Relaxed crystal structures

Sc4RuGa3 (P4/mmm), relaxed in r2SCAN:
{"group": "P4/mmm", "cell": {"a": 3.29, "c": 13.373}, "sites": [["Sc", "2g", 0, 0, 0.1125], ["Sc", "2g", 0, 0, 0.3693], ["Ru", "1c", 0.5, 0.5, 0], ["Ga", "1d", 0.5, 0.5, 0.5], ["Ga", "2h", 0.5, 0.5, 0.2385]]}

Ca4ZnGa3 (Pmm2), relaxed in r2SCAN:
{"group": "Pmm2", "cell": {"a": 4.066, "b": 4.432, "c": 11.453}, "sites": [["Ca", "1a", 0, 0, 0.14], ["Ca", "1b", 0, 0.5, 0.8484], ["Ca", "1c", 0.5, 0, 0.6402], ["Ca", "1d", 0.5, 0.5, 0.3498], ["Ga", "1a", 0, 0, 0.4267], ["Ga", "1b", 0, 0.5, 0.5628], ["Ga", "1c", 0.5, 0, 0.9322], ["Zn", "1d", 0.5, 0.5, 0.0518]]}

ZrZnGa4Al10 (P4/mmm), relaxed in r2SCAN:
{"group": "P4/mmm", "cell": {"a": 4.015, "c": 16.107}, "sites": [["Zr", "1a", 0, 0, 0], ["Zn", "1c", 0.5, 0.5, 0], ["Ga", "4i", 0, 0.5, 0.13], ["Al", "2g", 0, 0, 0.2547], ["Al", "2h", 0.5, 0.5, 0.2549], ["Al", "4i", 0, 0.5, 0.3779], ["Al", "1b", 0, 0, 0.5], ["Al", "1d", 0.5, 0.5, 0.5]]}

ScZrZnGa3Al10 (P4mm), relaxed in r2SCAN:
{"group": "P4mm", "cell": {"a": 4.051, "c": 16.025}, "sites": [["Ga", "2c", 0.5, 0, 0], ["Zr", "1a", 0, 0, 0.1213], ["Zn", "1b", 0.5, 0.5, 0.1337], ["Al", "2c", 0.5, 0, 0.2537], ["Al", "1a", 0, 0, 0.377], ["Al", "1b", 0.5, 0.5, 0.3769], ["Al", "2c", 0.5, 0, 0.4989], ["Al", "1a", 0, 0, 0.6204], ["Al", "1b", 0.5, 0.5, 0.62], ["Al", "2c", 0.5, 0, 0.7419], ["Sc", "1a", 0, 0, 0.8766], ["Ga", "1b", 0.5, 0.5, 0.8672]]}

LiSc2MgZn2Ga4Al14 (P4mm), relaxed in r2SCAN:
{"group": "P4mm", "cell": {"a": 4.033, "c": 24.237}, "sites": [["Sc", "1a", 0, 0, 0.003], ["Zn", "1b", 0.5, 0.5, 0.9958], ["Ga", "2c", 0.5, 0, 0.0839], ["Sc", "1a", 0, 0, 0.1651], ["Zn", "1b", 0.5, 0.5, 0.1673], ["Ga", "2c", 0.5, 0, 0.2494], ["Li", "1a", 0, 0, 0.3303], ["Mg", "1b", 0.5, 0.5, 0.3364], ["Al", "2c", 0.5, 0, 0.4253], ["Al", "1a", 0, 0, 0.5068], ["Al", "1b", 0.5, 0.5, 0.5073], ["Al", "2c", 0.5, 0, 0.5887], ["Al", "1a", 0, 0, 0.6693], ["Al", "1b", 0.5, 0.5, 0.6695], ["Al", "2c", 0.5, 0, 0.7507], ["Al", "1a", 0, 0, 0.8333], ["Al", "1b", 0.5, 0.5, 0.8327], ["Al", "2c", 0.5, 0, 0.9154]]}

Mg3CuGa4 (P4/mmm), relaxed in r2SCAN:
{"group": "P4/mmm", "cell": {"a": 2.953, "c": 15.61}, "sites": [["Cu", "1a", 0, 0, 0], ["Ga", "2h", 0.5, 0.5, 0.1013], ["Mg", "2g", 0, 0, 0.2349], ["Ga", "2h", 0.5, 0.5, 0.3676], ["Mg", "1b", 0, 0, 0.5]]}

Sc2ZnGa3Al9Si (Pmmm), relaxed in r2SCAN:
{"group": "Pmmm", "cell": {"a": 4.048, "b": 3.983, "c": 16.198}, "sites": [["Zn", "1b", 0.5, 0, 0], ["Si", "1e", 0, 0.5, 0], ["Sc", "2q", 0, 0, 0.1189], ["Ga", "2t", 0.5, 0.5, 0.1286], ["Al", "2s", 0.5, 0, 0.2538], ["Al", "2r", 0, 0.5, 0.2544], ["Al", "2q", 0, 0, 0.376], ["Al", "2t", 0.5, 0.5, 0.3765], ["Ga", "1d", 0.5, 0, 0.5], ["Al", "1g", 0, 0.5, 0.5]]}

NbMoGa6 (P4/mmm), relaxed in PBEsol:
{"group": "P4/mmm", "cell": {"a": 3.762, "c": 8.545}, "sites": [["Nb", "1a", 0, 0, 0], ["Ga", "1c", 0.5, 0.5, 0], ["Mo", "1d", 0.5, 0.5, 0.5], ["Ga", "1b", 0, 0, 0.5], ["Ga", "4i", 0, 0.5, 0.2535]]}

ScHfZnGa3Al10 (P4mm), relaxed in PBEsol:
{"group": "P4mm", "cell": {"a": 3.971, "c": 16.702}, "sites": [["Ga", "2c", 0.5, 0, 0], ["Hf", "1a", 0, 0, 0.1254], ["Zn", "1b", 0.5, 0.5, 0.1286], ["Al", "2c", 0.5, 0, 0.2494], ["Al", "1a", 0, 0, 0.3725], ["Al", "1b", 0.5, 0.5, 0.3712], ["Al", "2c", 0.5, 0, 0.4945], ["Al", "1a", 0, 0, 0.6177], ["Al", "1b", 0.5, 0.5, 0.6167], ["Al", "2c", 0.5, 0, 0.7386], ["Sc", "1b", 0.5, 0.5, 0.8673], ["Ga", "1a", 0, 0, 0.8678]]}

LuHfZnGa3Al10 (P4mm), relaxed in PBEsol:
{"group": "P4mm", "cell": {"a": 4.053, "c": 16.175}, "sites": [["Ga", "2c", 0.5, 0, 0], ["Hf", "1a", 0, 0, 0.1177], ["Zn", "1b", 0.5, 0.5, 0.1267], ["Al", "2c", 0.5, 0, 0.2459], ["Al", "1a", 0, 0, 0.37], ["Al", "1b", 0.5, 0.5, 0.3696], ["Al", "2c", 0.5, 0, 0.4924], ["Al", "1a", 0, 0, 0.6146], ["Al", "1b", 0.5, 0.5, 0.6149], ["Al", "2c", 0.5, 0, 0.7367], ["Lu", "1a", 0, 0, 0.8739], ["Ga", "1b", 0.5, 0.5, 0.8658]]}

NaPtGa2Al4 (P4/mmm), relaxed in r2SCAN:
{"group": "P4/mmm", "cell": {"a": 4.199, "c": 8.465}, "sites": [["Na", "1a", 0, 0, 0], ["Pt", "1b", 0, 0, 0.5], ["Ga", "2h", 0.5, 0.5, 0.1436], ["Al", "4i", 0, 0.5, 0.3294]]}

SrRhGa2Al4 (P4/mmm), relaxed in PBEsol:
{"group": "P4/mmm", "cell": {"a": 4.23, "c": 8.376}, "sites": [["Sr", "1a", 0, 0, 0], ["Rh", "1b", 0, 0, 0.5], ["Ga", "2h", 0.5, 0.5, 0.1469], ["Al", "4i", 0, 0.5, 0.3361]]}

NaNiGa2Al4 (P4/mmm), relaxed in PBEsol:
{"group": "P4/mmm", "cell": {"a": 4.073, "c": 8.447}, "sites": [["Na", "1a", 0, 0, 0], ["Ni", "1b", 0, 0, 0.5], ["Ga", "2h", 0.5, 0.5, 0.1442], ["Al", "4i", 0, 0.5, 0.3392]]}

NaNiGa2Al4 (P4/mmm), relaxed in r2SCAN:
{"group": "P4/mmm", "cell": {"a": 4.104, "c": 8.363}, "sites": [["Na", "1a", 0, 0, 0], ["Ni", "1b", 0, 0, 0.5], ["Ga", "2h", 0.5, 0.5, 0.1456], ["Al", "4i", 0, 0.5, 0.3394]]}

CaCoGa2Al4 (P4/mmm), relaxed in r2SCAN:
{"group": "P4/mmm", "cell": {"a": 4.099, "c": 8.344}, "sites": [["Ca", "1a", 0, 0, 0], ["Co", "1b", 0, 0, 0.5], ["Ga", "2h", 0.5, 0.5, 0.1452], ["Al", "4i", 0, 0.5, 0.3419]]}
